Relaxed structures from a DFT study of an adlayer of Cp on Hf/N-terminated HfN(100)

They can include metastable forms and reference structures, such as a clean host or a free molecule. Learned potentials proposed many of the starting structures, and made any amorphous part.

A slab (C15H15Hf40N40), relaxed in rev-vdW-DF2 with the first 40 atoms held:
110
Lattice="10.1277 0 0 0 10.1277 0 0 0 25" pbc="T T F"
N 0.01 0 6
Hf 5.074 0 6
N 3.048 1.013 6
Hf 8.112 1.013 6
Hf 1.023 2.026 6
N 6.087 2.026 6
Hf 4.061 3.038 6
N 9.125 3.038 6
N 2.035 4.051 6
Hf 7.099 4.051 6
Hf 0.01 5.064 6
N 5.074 5.064 6
Hf 3.048 6.077 6
N 8.112 6.077 6
N 1.023 7.089 6
Hf 6.087 7.089 6
N 4.061 8.102 6
Hf 9.125 8.102 6
Hf 2.035 9.115 6
N 7.099 9.115 6
Hf 0.01 0 8.265
N 5.074 0 8.265
Hf 3.048 1.013 8.265
N 8.112 1.013 8.265
N 1.023 2.026 8.265
Hf 6.087 2.026 8.265
N 4.061 3.038 8.265
Hf 9.125 3.038 8.265
Hf 2.035 4.051 8.265
N 7.099 4.051 8.265
N 0.01 5.064 8.265
Hf 5.074 5.064 8.265
N 3.048 6.077 8.265
Hf 8.112 6.077 8.265
Hf 1.023 7.089 8.265
N 6.087 7.089 8.265
Hf 4.061 8.102 8.265
N 9.125 8.102 8.265
N 2.035 9.115 8.265
Hf 7.099 9.115 8.265
Hf 5.061 0.004 10.536
Hf 8.121 1.004 10.543
Hf 1.027 2.016 10.525
Hf 4.051 3.036 10.54
Hf 7.095 4.05 10.535
Hf 0.013 5.064 10.482
Hf 3.05 6.077 10.516
Hf 6.087 7.094 10.48
Hf 9.13 8.117 10.537
Hf 2.033 9.118 10.521
N 0.014 0.001 10.591
N 3.043 1.01 10.596
N 6.086 2.023 10.579
N 9.129 3.038 10.584
N 2.034 4.052 10.579
N 5.072 5.069 10.584
N 8.114 6.081 10.59
N 1.025 7.088 10.594
N 4.058 8.101 10.581
N 7.095 9.115 10.587
N 6.096 7.091 12.643
Hf 6.088 2.033 12.726
N 1.013 2.053 12.735
N 0 5.061 12.656
N 5.059 0.017 12.813
Hf 3.024 0.996 12.821
Hf 9.131 3.077 12.75
Hf 2.024 4.074 12.789
Hf 5.094 5.096 12.771
N 3.055 6.077 12.758
Hf 8.109 6.082 12.767
Hf 1.008 7.061 12.79
Hf 4.079 8.093 12.786
N 9.132 8.104 12.842
N 2.049 9.075 12.775
Hf 7.087 9.085 12.772
Hf 0.019 10.114 12.834
N 8.113 1.019 12.873
N 4.048 3.046 12.869
N 7.097 4.054 12.851
H 9.897 1.004 15.112
H 2.323 1.933 15.113
C 4.6 7.541 15.235
C 0.666 0.386 15.255
C 2.029 0.897 15.305
C 1.604 4.603 15.274
C 1.122 5.958 15.29
C 5.159 6.226 15.34
C 5.675 8.469 15.339
H 1.741 6.848 15.415
H 3.552 7.801 15.391
H 5.571 9.549 15.416
C 0.474 3.761 15.474
H 2.636 4.307 15.483
H 4.586 5.316 15.543
C 9.851 5.92 15.475
C 6.555 6.36 15.493
C 6.878 7.744 15.478
C 9.451 4.561 15.568
H 9.223 6.792 15.618
H 0.511 2.701 15.687
H 7.231 5.546 15.721
H 7.85 8.192 15.68
H 8.461 4.174 15.805
C 2.769 0.028 16.124
C 0.642 9.346 16.057
H 9.884 8.754 16.282
H 3.814 0.159 16.399
C 1.927 9.114 16.567
H 2.216 8.294 17.223

A slab (C20H20Hf40N40), relaxed in rev-vdW-DF2 with the first 40 atoms held:
120
Lattice="10.1277 0 0 0 10.1277 0 0 0 25" pbc="T T F"
N 0.01 0 6
Hf 5.074 0 6
N 3.048 1.013 6
Hf 8.112 1.013 6
Hf 1.023 2.026 6
N 6.087 2.026 6
Hf 4.061 3.038 6
N 9.125 3.038 6
N 2.035 4.051 6
Hf 7.099 4.051 6
Hf 0.01 5.064 6
N 5.074 5.064 6
Hf 3.048 6.077 6
N 8.112 6.077 6
N 1.023 7.089 6
Hf 6.087 7.089 6
N 4.061 8.102 6
Hf 9.125 8.102 6
Hf 2.035 9.115 6
N 7.099 9.115 6
Hf 0.01 0 8.265
N 5.074 0 8.265
Hf 3.048 1.013 8.265
N 8.112 1.013 8.265
N 1.023 2.026 8.265
Hf 6.087 2.026 8.265
N 4.061 3.038 8.265
Hf 9.125 3.038 8.265
Hf 2.035 4.051 8.265
N 7.099 4.051 8.265
N 0.01 5.064 8.265
Hf 5.074 5.064 8.265
N 3.048 6.077 8.265
Hf 8.112 6.077 8.265
Hf 1.023 7.089 8.265
N 6.087 7.089 8.265
Hf 4.061 8.102 8.265
N 9.125 8.102 8.265
N 2.035 9.115 8.265
Hf 7.099 9.115 8.265
Hf 8.119 1.011 10.507
Hf 1.036 2.032 10.534
Hf 4.035 3.036 10.533
Hf 7.1 4.054 10.468
Hf 0.032 5.05 10.528
Hf 3.05 6.068 10.535
Hf 6.073 7.099 10.534
Hf 9.12 8.102 10.491
Hf 2.042 9.122 10.521
Hf 5.074 10.124 10.518
N 0.01 0.002 10.586
N 3.053 1.008 10.601
N 6.083 2.027 10.593
N 9.126 3.036 10.593
N 2.038 4.051 10.601
N 5.073 5.059 10.59
N 8.115 6.076 10.605
N 1.022 7.09 10.596
N 4.055 8.102 10.601
N 7.103 9.118 10.596
N 7.098 4.052 12.612
N 8.11 1.032 12.722
N 9.123 8.089 12.689
N 1.994 9.106 12.728
N 5.113 0.015 12.78
Hf 3.071 0.98 12.831
N 1.02 2.006 12.831
Hf 6.107 2.051 12.784
N 4.064 3.018 12.784
Hf 9.095 3.065 12.784
N 0.019 5.068 12.826
Hf 5.112 5.056 12.769
N 3.057 6.086 12.807
Hf 8.099 6.06 12.786
Hf 0.991 7.091 12.753
N 6.079 7.1 12.84
Hf 4.072 8.109 12.835
Hf 7.125 9.101 12.807
Hf 10.115 10.117 12.806
Hf 2.017 4.057 12.926
H 2.808 7.957 15.049
H 2.069 0.405 15.143
H 3.136 3.266 15.06
C 6.521 2.767 15.229
C 7.931 3.001 15.244
C 3.496 8.789 15.226
C 9.637 9.834 15.249
C 3.101 0.063 15.27
H 7.463 0.305 15.291
C 2.289 3.912 15.324
C 5.875 4.038 15.311
C 8.147 4.397 15.308
C 8.208 9.643 15.259
H 8.693 2.245 15.433
C 6.878 5.036 15.354
H 10.119 0.664 15.465
H 6.035 1.817 15.472
H 4.822 4.192 15.55
H 9.126 4.842 15.457
H 3.293 5.935 15.507
H 6.696 6.087 15.547
C 7.954 8.29 15.538
C 0.09 8.567 15.577
C 9.194 7.625 15.726
H 6.962 7.891 15.702
C 2.5 5.26 15.823
H 1.135 8.405 15.821
C 4.639 8.654 16.042
C 4.025 0.718 16.116
H 0.884 2.328 16.095
C 1.222 3.362 16.129
H 9.343 6.602 16.053
H 5.104 7.703 16.296
H 3.963 1.763 16.419
C 4.989 9.918 16.552
C 1.563 5.514 16.816
C 0.778 4.337 17.009
H 5.834 0.003 17.206
H 1.454 6.447 17.368
H 10.095 4.228 17.729

A slab (C20H20Hf40N40), relaxed in rev-vdW-DF2 with the first 40 atoms held:
120
Lattice="10.1277 0 0 0 10.1277 0 0 0 25" pbc="T T F"
N 0.01 0 6
Hf 5.074 0 6
N 3.048 1.013 6
Hf 8.112 1.013 6
Hf 1.023 2.026 6
N 6.087 2.026 6
Hf 4.061 3.038 6
N 9.125 3.038 6
N 2.035 4.051 6
Hf 7.099 4.051 6
Hf 0.01 5.064 6
N 5.074 5.064 6
Hf 3.048 6.077 6
N 8.112 6.077 6
N 1.023 7.089 6
Hf 6.087 7.089 6
N 4.061 8.102 6
Hf 9.125 8.102 6
Hf 2.035 9.115 6
N 7.099 9.115 6
Hf 0.01 0 8.265
N 5.074 0 8.265
Hf 3.048 1.013 8.265
N 8.112 1.013 8.265
N 1.023 2.026 8.265
Hf 6.087 2.026 8.265
N 4.061 3.038 8.265
Hf 9.125 3.038 8.265
Hf 2.035 4.051 8.265
N 7.099 4.051 8.265
N 0.01 5.064 8.265
Hf 5.074 5.064 8.265
N 3.048 6.077 8.265
Hf 8.112 6.077 8.265
Hf 1.023 7.089 8.265
N 6.087 7.089 8.265
Hf 4.061 8.102 8.265
N 9.125 8.102 8.265
N 2.035 9.115 8.265
Hf 7.099 9.115 8.265
Hf 5.068 0.004 10.522
Hf 8.102 1.003 10.523
Hf 1.03 2.029 10.488
Hf 4.081 3.024 10.531
Hf 7.109 4.07 10.526
Hf 10.102 5.092 10.524
Hf 3.05 6.079 10.474
Hf 6.129 7.08 10.532
Hf 9.108 8.078 10.541
Hf 2.023 9.119 10.509
N 3.042 1.009 10.578
N 6.095 2.027 10.597
N 9.127 3.034 10.583
N 2.033 4.057 10.602
N 5.075 5.066 10.582
N 8.112 6.075 10.635
N 1.027 7.094 10.57
N 4.066 8.101 10.607
N 7.092 9.118 10.594
N 0.004 10.125 10.6
N 3.072 6.082 12.633
N 1.007 2.048 12.694
Hf 9.146 3.05 12.723
Hf 5.081 5.076 12.741
N 2.037 9.097 12.727
Hf 0.035 0.023 12.804
Hf 3.023 1.035 12.79
N 8.14 1.01 12.757
Hf 6.065 2.003 12.842
N 4.064 3.047 12.849
N 7.104 4.035 12.756
Hf 2.06 4.06 12.76
N 0.002 5.064 12.791
Hf 1.03 7.064 12.762
N 6.082 7.098 12.765
Hf 4.032 8.088 12.781
N 9.133 8.106 12.82
Hf 7.08 9.121 12.781
N 5.037 10.116 12.785
Hf 8.118 6.043 13.328
H 7.388 2.186 14.982
C 0.842 0.23 15.248
C 2.149 0.843 15.235
C 6.562 1.525 15.25
C 1.802 6.861 15.193
H 7.674 9.691 15.2
H 3.114 0.33 15.286
H 1.432 4.644 15.269
H 5.911 5.064 15.341
C 2.132 5.477 15.271
H 0.81 7.285 15.329
H 0.666 9.284 15.314
C 6.751 0.104 15.446
C 6.897 5.513 15.38
C 3.008 7.598 15.378
H 6.539 7.734 15.367
C 3.516 5.365 15.484
C 7.216 6.9 15.474
C 10.044 1.225 15.648
C 1.988 2.188 15.626
C 8.101 4.784 15.563
C 4.048 6.674 15.563
H 3.075 8.658 15.602
H 8.185 3.707 15.662
H 4.049 4.434 15.663
C 8.598 7.013 15.719
H 2.81 2.873 15.807
C 9.136 5.713 15.788
H 8.995 1.059 15.875
C 0.617 2.432 15.852
H 5.04 6.932 15.887
H 9.13 7.952 15.856
H 0.027 5.47 16.043
C 5.498 1.924 16.107
H 5.166 2.948 16.266
H 0.184 3.343 16.252
C 5.784 9.807 16.373
C 5.008 0.793 16.766
H 5.666 8.808 16.787
H 4.179 0.771 17.472

A slab (C20H20Hf40N40), relaxed in rev-vdW-DF2 with the first 40 atoms held:
120
Lattice="10.1277 0 0 0 10.1277 0 0 0 25" pbc="T T F"
N 0.01 0 6
Hf 5.074 0 6
N 3.048 1.013 6
Hf 8.112 1.013 6
Hf 1.023 2.026 6
N 6.087 2.026 6
Hf 4.061 3.038 6
N 9.125 3.038 6
N 2.035 4.051 6
Hf 7.099 4.051 6
Hf 0.01 5.064 6
N 5.074 5.064 6
Hf 3.048 6.077 6
N 8.112 6.077 6
N 1.023 7.089 6
Hf 6.087 7.089 6
N 4.061 8.102 6
Hf 9.125 8.102 6
Hf 2.035 9.115 6
N 7.099 9.115 6
Hf 0.01 0 8.265
N 5.074 0 8.265
Hf 3.048 1.013 8.265
N 8.112 1.013 8.265
N 1.023 2.026 8.265
Hf 6.087 2.026 8.265
N 4.061 3.038 8.265
Hf 9.125 3.038 8.265
Hf 2.035 4.051 8.265
N 7.099 4.051 8.265
N 0.01 5.064 8.265
Hf 5.074 5.064 8.265
N 3.048 6.077 8.265
Hf 8.112 6.077 8.265
Hf 1.023 7.089 8.265
N 6.087 7.089 8.265
Hf 4.061 8.102 8.265
N 9.125 8.102 8.265
N 2.035 9.115 8.265
Hf 7.099 9.115 8.265
Hf 8.125 1.035 10.52
Hf 1.02 2.04 10.534
Hf 4.051 3.047 10.522
Hf 7.109 4.058 10.53
Hf 0.01 5.036 10.537
Hf 3.049 6.079 10.517
Hf 6.074 7.076 10.53
Hf 9.122 8.094 10.466
Hf 2.039 9.121 10.51
Hf 5.069 10.124 10.494
N 0.011 0 10.582
N 3.045 1.016 10.588
N 6.085 2.027 10.586
N 9.124 3.037 10.612
N 2.039 4.058 10.605
N 5.072 5.061 10.601
N 8.115 6.076 10.594
N 1.021 7.086 10.595
N 4.057 8.105 10.601
N 7.1 9.117 10.602
N 9.12 8.104 12.61
N 5.096 0.01 12.71
Hf 6.083 2.005 12.728
N 4.072 3.002 12.734
N 2.01 9.115 12.734
Hf 3.056 0.995 12.818
N 8.099 1.006 12.778
N 1.037 2.017 12.829
Hf 2.061 4.08 12.835
N 7.09 4.06 12.799
N 0.022 5.045 12.824
Hf 5.068 5.082 12.84
N 3.036 6.124 12.768
Hf 8.123 6.106 12.783
Hf 0.989 7.099 12.785
N 6.071 7.089 12.831
Hf 4.065 8.134 12.811
Hf 7.117 9.096 12.775
Hf 10.116 10.085 12.755
Hf 9.13 3.039 12.938
H 9.184 1.422 15.044
H 2.682 3.211 15.117
H 5.287 3.899 15.117
C 3.049 4.235 15.244
C 4.456 4.6 15.227
C 0.29 7.694 15.238
H 2.901 8.412 15.221
C 3.246 0.511 15.254
H 6.768 2.537 15.327
C 9.028 2.466 15.322
C 9.295 6.819 15.264
C 8.125 7.615 15.32
C 8.515 8.982 15.338
C 9.932 9.037 15.291
C 3.608 9.238 15.255
H 2.223 0.879 15.393
H 9.337 5.738 15.419
H 7.12 7.229 15.463
H 1.309 7.383 15.476
H 7.867 9.835 15.524
H 0.409 9.905 15.566
C 4.398 1.222 15.706
C 7.712 2.93 15.707
C 4.948 9.138 15.671
H 5.476 8.21 15.848
C 5.436 0.311 15.931
H 4.422 2.275 15.966
C 2.376 5.217 15.999
C 4.58 5.786 15.987
C 9.95 3.123 16.216
H 1.315 5.204 16.23
H 0.889 2.918 16.279
H 5.528 6.246 16.254
H 6.402 0.573 16.354
C 3.307 6.179 16.433
C 7.847 3.885 16.704
C 9.235 3.99 17.03
H 3.09 7.049 17.05
H 7.038 4.439 17.179
H 9.652 4.644 17.796

A slab (C20H20Hf40N40), relaxed in rev-vdW-DF2 with the first 40 atoms held:
120
Lattice="10.1277 0 0 0 10.1277 0 0 0 25" pbc="T T F"
N 0.01 0 6
Hf 5.074 0 6
N 3.048 1.013 6
Hf 8.112 1.013 6
Hf 1.023 2.026 6
N 6.087 2.026 6
Hf 4.061 3.038 6
N 9.125 3.038 6
N 2.035 4.051 6
Hf 7.099 4.051 6
Hf 0.01 5.064 6
N 5.074 5.064 6
Hf 3.048 6.077 6
N 8.112 6.077 6
N 1.023 7.089 6
Hf 6.087 7.089 6
N 4.061 8.102 6
Hf 9.125 8.102 6
Hf 2.035 9.115 6
N 7.099 9.115 6
Hf 0.01 0 8.265
N 5.074 0 8.265
Hf 3.048 1.013 8.265
N 8.112 1.013 8.265
N 1.023 2.026 8.265
Hf 6.087 2.026 8.265
N 4.061 3.038 8.265
Hf 9.125 3.038 8.265
Hf 2.035 4.051 8.265
N 7.099 4.051 8.265
N 0.01 5.064 8.265
Hf 5.074 5.064 8.265
N 3.048 6.077 8.265
Hf 8.112 6.077 8.265
Hf 1.023 7.089 8.265
N 6.087 7.089 8.265
Hf 4.061 8.102 8.265
N 9.125 8.102 8.265
N 2.035 9.115 8.265
Hf 7.099 9.115 8.265
Hf 5.074 0.003 10.518
Hf 8.106 1.006 10.521
Hf 1.028 2.025 10.491
Hf 4.074 3.028 10.534
Hf 7.098 4.059 10.534
Hf 10.116 5.077 10.528
Hf 3.048 6.074 10.468
Hf 6.113 7.091 10.533
Hf 9.112 8.096 10.534
Hf 2.029 9.117 10.507
N 3.045 1.009 10.596
N 6.092 2.025 10.602
N 9.125 3.037 10.596
N 2.033 4.051 10.604
N 5.075 5.068 10.59
N 8.109 6.076 10.601
N 1.022 7.091 10.593
N 4.065 8.1 10.594
N 7.095 9.119 10.601
N 0.01 10.125 10.586
N 3.05 6.075 12.611
N 8.155 1.021 12.728
N 1.024 2.038 12.691
N 2.038 9.094 12.722
Hf 0.033 0.01 12.808
Hf 3.022 1.026 12.807
Hf 6.075 2.018 12.835
N 4.069 3.027 12.841
Hf 9.157 3.037 12.753
N 7.09 4.041 12.804
Hf 2.049 4.068 12.785
N 0 5.059 12.826
Hf 5.035 5.071 12.77
Hf 1.052 7.062 12.783
N 6.084 7.109 12.784
Hf 4.041 8.075 12.784
N 9.128 8.12 12.832
Hf 7.077 9.147 12.832
N 5.035 10.112 12.78
Hf 8.131 6.07 12.926
H 7.345 2.158 15.046
H 7.016 6.86 15.063
H 8.078 9.709 15.143
C 0.51 0.284 15.25
C 6.655 1.329 15.226
C 2.215 7.115 15.246
C 3.624 7.351 15.231
C 1.939 0.473 15.262
C 2 5.719 15.306
C 4.271 6.08 15.309
C 7.858 6.206 15.324
H 2.683 9.809 15.288
C 7.047 10.054 15.27
C 3.269 5.081 15.351
H 1.452 7.871 15.436
C 2.196 1.823 15.547
H 3.452 4.029 15.541
H 6.841 4.188 15.492
H 1.021 5.272 15.455
H 5.324 5.928 15.549
H 4.11 8.301 15.474
H 0.026 9.453 15.46
C 10.06 1.55 15.584
H 3.189 2.221 15.714
C 0.957 2.49 15.738
H 9.015 1.713 15.827
C 7.638 4.856 15.814
C 5.513 1.466 16.043
H 0.811 3.512 16.07
C 8.928 6.743 16.136
H 9.273 7.776 16.11
C 6.123 9.401 16.116
H 5.05 2.418 16.297
H 6.183 8.356 16.419
C 5.161 0.202 16.553
C 8.571 4.589 16.807
C 9.363 5.76 17.01
H 4.317 10.119 17.208
H 8.672 3.652 17.353
H 0.044 5.859 17.733
